Relaxed structures: P63/mmc C(0001) on Fm-3m Rb2S(111)

19 cells of C(0001) on 4 of Rb2S(111), with [7-810] along [10-1]; the film is strained by +1.9% and +1.9% in the plane and +0.4% along its normal. The learned potential PET-MAD placed the film on the substrate, for up to three pairs of terminations. DFT then relaxed up to 6 Å on each side of the interface, with the rest of the substrate held and the rest of the film rigid, and the same atoms of each slab alone.

The strained slab of P63/mmc C(0001) alone (C152), relaxed in r2SCAN+rVV10:
152
Lattice="10.9133 0 0 -5.4566 9.4512 0 0 0 24" pbc="T T F"
C 6.527 0.088 6.917
C 9.396 0.423 6.916
C -0.082 0.588 6.917
C 2.793 0.919 6.911
C 4.231 1.084 6.915
C 7.098 1.415 6.912
C 8.536 1.579 6.918
C 0.495 1.911 6.914
C 1.932 2.076 6.913
C 4.799 2.412 6.91
C 6.238 2.573 6.916
C 9.109 2.908 6.913
C -0.363 3.072 6.915
C 2.503 3.404 6.912
C 3.941 3.572 6.919
C 6.809 3.902 6.918
C 8.249 4.07 6.912
C 0.205 4.404 6.912
C 1.644 4.564 6.914
C 4.513 4.9 6.915
C 5.952 5.066 6.914
C -2.093 5.398 6.911
C -0.658 5.559 6.914
C 2.216 5.892 6.916
C 3.653 6.058 6.916
C 6.527 6.393 6.911
C -2.951 6.553 6.913
C -0.082 6.885 6.914
C 1.357 7.051 6.917
C 4.224 7.385 6.914
C 5.664 7.548 6.913
C -2.38 7.88 6.917
C -0.94 8.049 6.916
C 1.929 8.379 6.91
C 3.367 8.547 6.913
C -4.681 8.879 6.911
C -3.24 9.042 6.919
C -0.368 9.377 6.913
C 7.973 0.289 10.33
C 9.41 0.456 10.331
C 1.366 0.786 10.33
C 2.803 0.953 10.33
C 5.674 1.283 10.33
C 7.112 1.448 10.328
C -0.93 1.781 10.332
C 0.506 1.942 10.331
C 3.377 2.278 10.331
C 4.814 2.441 10.333
C 7.69 2.774 10.328
C 9.129 2.941 10.33
C 1.078 3.271 10.331
C 2.519 3.438 10.331
C 5.386 3.77 10.329
C 6.827 3.935 10.33
C -1.216 4.27 10.33
C 0.223 4.437 10.331
C 3.09 4.767 10.331
C 4.529 4.933 10.331
C 7.396 5.265 10.332
C -2.079 5.429 10.333
C 0.794 5.765 10.33
C 2.232 5.926 10.331
C 5.103 6.261 10.33
C 6.539 6.423 10.331
C -1.505 6.756 10.329
C -0.068 6.923 10.331
C 2.802 7.253 10.329
C 4.239 7.418 10.329
C -3.805 7.75 10.333
C -2.368 7.913 10.331
C 0.505 8.25 10.331
C 1.944 8.413 10.33
C 4.812 8.747 10.33
C -4.662 8.91 10.333
C -1.795 9.242 10.33
C -0.356 9.408 10.329
C 6.531 0.082 13.752
C 9.403 0.414 13.752
C -0.075 0.58 13.752
C 2.797 0.911 13.752
C 4.233 1.077 13.752
C 7.105 1.409 13.752
C 8.541 1.575 13.752
C 0.5 1.906 13.752
C 1.936 2.072 13.752
C 4.808 2.404 13.752
C 6.244 2.569 13.752
C 9.116 2.901 13.752
C -0.362 3.067 13.752
C 2.51 3.398 13.752
C 3.946 3.564 13.752
C 6.818 3.896 13.752
C 8.254 4.062 13.752
C 0.213 4.393 13.752
C 1.649 4.559 13.752
C 4.521 4.891 13.752
C 5.956 5.056 13.752
C -2.085 5.388 13.752
C -0.649 5.554 13.752
C 2.223 5.886 13.752
C 3.659 6.051 13.752
C 6.531 6.383 13.752
C -2.946 6.549 13.752
C -0.075 6.88 13.752
C 1.361 7.046 13.752
C 4.233 7.378 13.752
C 5.669 7.544 13.752
C -2.372 7.875 13.752
C -0.936 8.041 13.752
C 1.936 8.373 13.752
C 3.372 8.539 13.752
C -4.67 8.87 13.752
C -3.234 9.036 13.752
C -0.362 9.368 13.752
C 7.963 0.213 17.282
C 9.399 0.379 17.282
C 1.357 0.71 17.282
C 2.793 0.876 17.282
C 5.665 1.208 17.282
C 7.101 1.373 17.282
C -0.94 1.705 17.282
C 0.496 1.871 17.282
C 3.368 2.203 17.282
C 4.804 2.368 17.282
C 7.676 2.7 17.282
C 9.111 2.866 17.282
C 1.07 3.197 17.282
C 2.506 3.363 17.282
C 5.378 3.695 17.282
C 6.814 3.861 17.282
C -1.227 4.192 17.282
C 0.209 4.358 17.282
C 3.081 4.69 17.282
C 4.517 4.855 17.282
C 7.388 5.187 17.282
C -2.089 5.353 17.282
C 0.783 5.684 17.282
C 2.219 5.85 17.282
C 5.091 6.182 17.282
C 6.527 6.348 17.282
C -1.515 6.679 17.282
C -0.079 6.845 17.282
C 2.793 7.177 17.282
C 4.229 7.343 17.282
C -3.812 7.674 17.282
C -2.376 7.84 17.282
C 0.496 8.172 17.282
C 1.932 8.337 17.282
C 4.804 8.669 17.282
C -4.674 8.835 17.282
C -1.802 9.166 17.282
C -0.366 9.332 17.282
